Relaxed point defects in C3B9N8 (C2/m)

Each is one defect in a periodic cell, named by the atoms that it adds and removes. Nearby atoms may have rearranged, and its site needn't be the most stable one. Unless it was free, the lattice is the bulk crystal's, which may come from another functional.

One N vacancy (B108C36N95), relaxed in r2SCAN:
239
Lattice="4.3577 7.5476 0.0102 4.3577 -7.5476 0.0102 -0.0835 0 -34.6063" pbc="T T T"
C 1.367 -1.204 -32.858
C 1.367 1.204 -32.858
C 4.335 -6.344 -32.836
B 3.577 -5.031 -32.831
C 4.335 -3.72 -32.781
C 5.725 -3.72 -32.797
B 2.126 -2.516 -32.838
C 6.423 -2.516 -32.781
C 2.066 0 -32.848
B 3.576 0 -32.756
B 6.484 0 -32.75
C 7.993 0 -32.8
B 2.126 2.516 -32.838
C 6.423 2.516 -32.781
C 4.335 3.72 -32.781
C 5.725 3.72 -32.797
B 3.577 5.031 -32.831
C 4.335 6.344 -32.836
C 3.636 -2.515 -32.748
C 4.333 -1.313 -32.706
C 5.726 -1.312 -32.717
C 4.333 1.313 -32.706
C 5.726 1.312 -32.717
C 3.636 2.515 -32.748
B 5.76 -1.263 -29.562
B 3.574 0 -29.555
B 5.76 1.263 -29.562
B 3.575 -5.033 -29.522
N 5.032 -5.031 -29.497
N 2.851 -3.777 -29.508
B 5.758 -3.768 -29.522
B 3.576 -2.522 -29.542
N 5.027 -2.485 -29.519
B 1.403 -1.255 -29.533
N 2.881 -1.247 -29.523
N 7.188 -1.239 -29.513
N 0.677 0 -29.516
B 7.945 0 -29.528
N 2.881 1.247 -29.523
N 7.188 1.239 -29.513
B 1.403 1.255 -29.533
B 3.576 2.522 -29.542
N 5.027 2.485 -29.519
N 2.851 3.777 -29.508
B 5.758 3.768 -29.522
B 3.575 5.033 -29.522
N 5.032 5.031 -29.497
N 3.588 -5.032 -26.036
B 5.041 -5.032 -26.029
B 2.862 -3.774 -26.034
N 5.767 -3.774 -26.031
N 3.589 -2.516 -26.037
B 5.041 -2.516 -26.029
N 1.41 -1.258 -26.042
B 2.862 -1.258 -26.034
N 5.767 -1.258 -26.031
B 7.22 -1.258 -26.024
B 0.684 0 -26.04
N 3.589 0 -26.037
B 5.041 0 -26.028
N 7.946 0 -26.027
N 1.41 1.258 -26.042
B 2.862 1.258 -26.034
N 5.767 1.258 -26.031
B 7.22 1.258 -26.024
N 3.589 2.516 -26.037
B 5.041 2.516 -26.029
B 2.862 3.774 -26.034
N 5.767 3.774 -26.031
N 3.588 5.032 -26.036
B 5.041 5.032 -26.029
N 2.868 -3.774 -22.553
B 1.415 -1.258 -22.552
N 2.868 -1.258 -22.553
N 0.689 0 -22.558
B 1.415 1.258 -22.552
N 2.868 1.258 -22.553
N 2.868 3.774 -22.553
B 3.594 -5.032 -22.547
N 5.047 -5.032 -22.548
B 5.773 -3.774 -22.542
B 3.594 -2.516 -22.547
N 5.047 -2.516 -22.548
B 5.773 -1.258 -22.542
N 7.226 -1.258 -22.543
B 3.594 0 -22.547
N 5.047 0 -22.548
B 7.952 0 -22.537
B 5.773 1.258 -22.542
N 7.226 1.258 -22.543
B 3.594 2.516 -22.547
N 5.047 2.516 -22.548
B 5.773 3.774 -22.542
B 3.594 5.032 -22.547
N 5.047 5.032 -22.548
N 3.597 -5.032 -19.066
B 5.049 -5.032 -19.059
B 2.871 -3.774 -19.064
N 5.776 -3.774 -19.061
N 3.597 -2.516 -19.066
B 5.049 -2.516 -19.059
N 1.418 -1.258 -19.071
B 2.871 -1.258 -19.064
N 5.776 -1.258 -19.061
B 7.228 -1.258 -19.054
B 0.692 0 -19.069
N 3.597 0 -19.066
B 5.049 0 -19.059
N 7.955 0 -19.056
N 1.418 1.258 -19.071
B 2.871 1.258 -19.064
N 5.776 1.258 -19.061
B 7.228 1.258 -19.054
N 3.597 2.516 -19.066
B 5.049 2.516 -19.059
B 2.871 3.774 -19.064
N 5.776 3.774 -19.061
N 3.597 5.032 -19.066
B 5.049 5.032 -19.059
B 3.598 -5.032 -15.577
N 5.05 -5.032 -15.578
N 2.872 -3.774 -15.583
B 5.777 -3.774 -15.572
B 3.598 -2.516 -15.577
N 5.05 -2.516 -15.578
B 1.419 -1.258 -15.582
N 2.872 -1.258 -15.583
B 5.777 -1.258 -15.572
N 7.229 -1.258 -15.573
N 0.693 0 -15.588
B 3.598 0 -15.577
N 5.05 0 -15.578
B 7.956 0 -15.567
B 1.419 1.258 -15.582
N 2.872 1.258 -15.583
B 5.777 1.258 -15.572
N 7.229 1.258 -15.573
B 3.598 2.516 -15.577
N 5.05 2.516 -15.578
N 2.872 3.774 -15.583
B 5.777 3.774 -15.572
B 3.598 5.032 -15.577
N 5.05 5.032 -15.578
N 3.595 -5.032 -12.097
B 5.048 -5.032 -12.089
B 2.869 -3.774 -12.094
N 5.774 -3.774 -12.092
N 3.595 -2.516 -12.097
B 5.048 -2.516 -12.089
N 1.416 -1.258 -12.102
B 2.869 -1.258 -12.094
N 5.774 -1.258 -12.092
B 7.226 -1.258 -12.084
B 0.69 0 -12.099
N 3.595 0 -12.097
B 5.048 0 -12.089
N 7.953 0 -12.087
N 1.416 1.258 -12.102
B 2.869 1.258 -12.094
N 5.774 1.258 -12.092
B 7.226 1.258 -12.084
N 3.595 2.516 -12.097
B 5.048 2.516 -12.089
B 2.869 3.774 -12.094
N 5.774 3.774 -12.092
N 3.595 5.032 -12.097
B 5.048 5.032 -12.089
B 3.589 -5.032 -8.609
N 5.041 -5.032 -8.61
N 2.863 -3.774 -8.615
B 5.768 -3.774 -8.604
B 3.589 -2.516 -8.609
N 5.041 -2.516 -8.61
B 1.41 -1.258 -8.614
N 2.863 -1.258 -8.615
B 5.768 -1.258 -8.604
N 7.22 -1.258 -8.605
N 0.684 0 -8.62
B 3.589 0 -8.609
N 5.041 0 -8.61
B 7.947 0 -8.599
B 1.41 1.258 -8.614
N 2.863 1.258 -8.615
B 5.768 1.258 -8.604
N 7.22 1.258 -8.605
B 3.589 2.516 -8.609
N 5.041 2.516 -8.61
N 2.863 3.774 -8.615
B 5.768 3.774 -8.604
B 3.589 5.032 -8.609
N 5.041 5.032 -8.61
N 3.583 -5.032 -5.129
B 5.035 -5.032 -5.122
B 2.857 -3.773 -5.125
N 5.762 -3.774 -5.12
N 3.583 -2.516 -5.129
B 5.035 -2.516 -5.119
N 1.404 -1.258 -5.134
B 2.857 -1.258 -5.125
N 5.762 -1.258 -5.123
B 7.215 -1.257 -5.117
B 0.677 0 -5.132
N 3.583 0 -5.127
B 5.035 0 -5.122
N 7.941 0 -5.124
N 1.404 1.258 -5.134
B 2.857 1.258 -5.125
N 5.762 1.258 -5.123
B 7.215 1.257 -5.117
N 3.583 2.516 -5.129
B 5.035 2.516 -5.119
B 2.857 3.773 -5.125
N 5.762 3.774 -5.12
N 3.583 5.032 -5.129
B 5.035 5.032 -5.122
C 0.63 0 -1.662
C 4.292 -6.344 -1.645
B 5.048 -5.032 -1.564
C 4.29 -3.719 -1.555
C 4.986 -2.516 -1.563
B 6.501 -2.515 -1.559
C 4.29 -1.313 -1.556
C 7.26 -1.203 -1.614
B 2.143 0 -1.567
B 5.049 0 -1.569
C 6.565 0 -1.599
C 7.26 1.203 -1.614
C 4.29 1.313 -1.556
C 4.986 2.516 -1.563
B 6.501 2.515 -1.559
C 4.29 3.719 -1.555
B 5.048 5.032 -1.564
C 4.292 6.344 -1.645
C 2.901 -3.719 -1.531
C 2.205 -2.516 -1.513
C 2.901 -1.312 -1.531
C 2.901 1.312 -1.531
C 2.205 2.516 -1.513
C 2.901 3.719 -1.531
